Relaxed structures: P4/nmm BaHBr(001) on P42/mnm SnO2(100)

3 cells of BaHBr(001) on 4 of SnO2(100), with [110] along [001]; the film is strained by +0.3% and −0.8% in the plane and +0.5% along its normal. The learned potential PET-MAD placed the film on the substrate, for up to three pairs of terminations. DFT then relaxed up to 6 Å on each side of the interface, with the rest of the substrate held and the rest of the film rigid, and the same atoms of each slab alone.

The interface (18 Ba, 18 Br, 18 H, 64 O and 32 Sn atoms), relaxed in r2SCAN+rVV10:
150
Lattice="-6.4097 0 0 -3.2048 -9.5039 0 0 0 56" pbc="T T F"
O -6.411 -7.779 7.592
O -3.206 -7.779 7.592
O -6.411 -3.027 7.592
O -3.206 -3.027 7.592
Sn -8.013 -7.183 8.626
Sn -4.808 -7.183 8.626
Sn -4.808 -2.431 8.626
Sn -1.603 -2.431 8.626
O -6.41 -6.079 9.486
O -3.205 -6.079 9.486
O -6.41 -1.327 9.486
O -3.205 -1.327 9.486
O -8.013 -8.531 10.143
O -4.809 -8.531 10.143
O -4.809 -3.779 10.143
O -1.604 -3.779 10.143
Sn -6.411 -9.499 11.028
Sn -3.206 -9.499 11.028
Sn -6.411 -4.747 11.028
Sn -3.206 -4.747 11.028
O -8.013 -5.681 11.936
O -4.809 -5.681 11.936
O -4.809 -0.93 11.936
O -1.604 -0.93 11.936
O -6.41 -8.053 12.487
O -3.205 -8.053 12.487
O -6.41 -3.301 12.487
O -3.205 -3.301 12.487
Sn -8.012 -7.128 13.4
Sn -4.807 -7.128 13.4
Sn -4.807 -2.376 13.4
Sn -1.602 -2.376 13.4
O -6.41 -6.204 14.324
O -3.205 -6.204 14.324
O -6.41 -1.452 14.324
O -3.205 -1.452 14.324
O -8.012 -8.58 14.852
O -4.807 -8.58 14.852
O -4.807 -3.828 14.852
O -1.602 -3.828 14.852
Sn -6.41 -4.752 15.776
Sn -3.205 -4.752 15.776
Sn -3.205 0 15.776
Sn 0 0 15.776
O -8.012 -5.676 16.7
O -4.807 -5.676 16.7
O -4.807 -0.923 16.7
O -1.602 -0.923 16.7
O -6.41 -8.052 17.228
O -3.205 -8.052 17.228
O -6.41 -3.3 17.228
O -3.205 -3.3 17.228
Sn -8.012 -7.128 18.152
Sn -4.807 -7.128 18.152
Sn -4.807 -2.376 18.152
Sn -1.602 -2.376 18.152
O -6.41 -6.204 19.076
O -3.205 -6.204 19.076
O -6.41 -1.452 19.076
O -3.205 -1.452 19.076
O -8.012 -8.58 19.604
O -4.807 -8.58 19.604
O -4.807 -3.828 19.604
O -1.602 -3.828 19.604
Sn -6.41 -4.752 20.528
Sn -3.205 -4.752 20.528
Sn -3.205 0 20.528
Sn 0 0 20.528
O -8.015 -5.686 21.44
O -4.804 -5.686 21.441
O -4.809 -0.928 21.432
O -1.601 -0.928 21.432
O -6.41 -8.071 22.004
O -3.205 -8.066 22
O -6.409 -3.316 22.003
O -3.205 -3.302 21.985
Sn -8.018 -7.13 22.905
Sn -4.801 -7.129 22.907
Sn -4.796 -2.36 22.9
Sn -1.614 -2.361 22.899
O -6.411 -6.158 23.761
O -3.204 -6.144 23.805
O -6.41 -1.403 23.759
O -3.205 -1.365 23.785
O -4.791 -3.692 24.445
O -1.619 -3.694 24.442
O -8.032 -8.44 24.474
O -4.789 -8.441 24.473
Sn -6.41 -4.789 25.229
Sn -3.205 -4.81 25.34
Sn -6.411 -0.108 25.291
Sn -3.207 0.001 25.339
O -7.965 -5.411 26.323
O -4.853 -5.426 26.312
O -4.804 -0.757 26.289
O -1.609 -0.751 26.292
Br -6.427 -7.946 28.101
Br -3.226 -4.651 28.776
Br -6.429 -1.676 28.769
Ba -3.228 -7.925 29.583
Ba -6.433 -4.802 29.564
Ba -3.226 -1.527 29.56
H -7.998 -9.431 30.995
H -4.865 -9.431 30.995
H -8 -6.404 30.987
H -4.864 -6.404 30.987
H -4.827 -3.172 31.066
H -1.627 -3.172 31.066
Ba -3.227 -4.746 32.425
Ba -6.431 -1.586 32.408
Ba -6.432 -7.921 32.521
Br -3.227 -7.919 33.547
Br -6.432 -4.751 33.547
Br -3.227 -1.583 33.547
Br -6.43 -7.921 35.836
Br -3.225 -4.753 35.836
Br -6.43 -1.585 35.836
Ba -3.226 -7.921 36.944
Ba -6.431 -4.753 36.944
Ba -3.226 -1.585 36.944
H -4.832 -9.502 38.378
H -8.037 -6.333 38.378
H -4.827 -6.337 38.38
H -4.832 -3.166 38.378
H -1.623 -3.169 38.38
H -4.828 -0.001 38.38
Ba -6.432 -7.918 39.814
Ba -3.228 -4.75 39.814
Ba -6.432 -1.582 39.814
Br -3.227 -7.919 40.921
Br -6.432 -4.751 40.921
Br -3.227 -1.583 40.921
Br -6.43 -7.921 43.211
Br -3.225 -4.753 43.211
Br -6.43 -1.585 43.211
Ba -3.232 -7.919 44.303
Ba -6.437 -4.751 44.303
Ba -3.232 -1.583 44.303
H -4.831 -9.502 45.729
H -8.036 -6.334 45.729
H -4.833 -6.339 45.729
H -4.831 -3.166 45.729
H -1.628 -3.171 45.729
H -4.833 -0.003 45.729
Ba -6.432 -7.916 47.147
Ba -3.227 -4.748 47.147
Ba -6.432 -1.58 47.147
Br -3.226 -7.916 48.33
Br -6.43 -4.748 48.33
Br -3.226 -1.581 48.33

The strained slab of P4/nmm BaHBr(001) alone (18 Ba, 18 Br and 18 H atoms), relaxed in r2SCAN+rVV10:
54
Lattice="-6.4097 0 0 -3.2048 -9.5039 0 0 0 33.6" pbc="T T F"
Br -6.432 -7.912 6.848
Br -6.432 -1.569 6.847
Br -3.227 -4.741 6.854
Ba -3.234 -7.91 8.027
Ba -6.437 -4.739 8.029
Ba -3.232 -1.569 8.031
H -4.835 -9.502 9.45
H -8.038 -6.33 9.447
H -4.837 -6.331 9.45
H -4.835 -3.164 9.45
H -1.63 -3.161 9.448
H -8.041 -9.497 9.453
Ba -6.436 -7.911 10.877
Ba -3.231 -4.744 10.872
Ba -6.436 -1.576 10.878
Br -3.229 -7.914 11.969
Br -6.434 -4.746 11.969
Br -3.229 -1.578 11.969
Br -6.432 -7.916 14.259
Br -3.227 -4.748 14.259
Br -6.431 -1.581 14.259
Ba -3.228 -7.917 15.366
Ba -6.433 -4.749 15.366
Ba -3.228 -1.581 15.366
H -8.034 -9.5 16.802
H -4.834 -9.497 16.8
H -8.039 -6.329 16.8
H -4.829 -6.332 16.802
H -4.834 -3.161 16.8
H -1.625 -3.164 16.802
Ba -6.434 -7.914 18.237
Ba -3.229 -4.746 18.237
Ba -6.434 -1.578 18.237
Br -3.229 -7.914 19.344
Br -6.434 -4.746 19.344
Br -3.229 -1.578 19.344
Br -6.432 -7.916 21.634
Br -3.227 -4.748 21.634
Br -6.431 -1.581 21.634
Ba -3.234 -7.914 22.725
Ba -6.439 -4.746 22.725
Ba -3.234 -1.578 22.725
H -8.039 -9.502 24.152
H -4.833 -9.497 24.151
H -8.038 -6.329 24.151
H -4.835 -6.334 24.152
H -4.833 -3.161 24.151
H -1.63 -3.166 24.152
Ba -6.434 -7.911 25.57
Ba -3.229 -4.743 25.57
Ba -6.434 -1.575 25.57
Br -3.227 -7.912 26.753
Br -6.432 -4.744 26.753
Br -3.228 -1.576 26.753
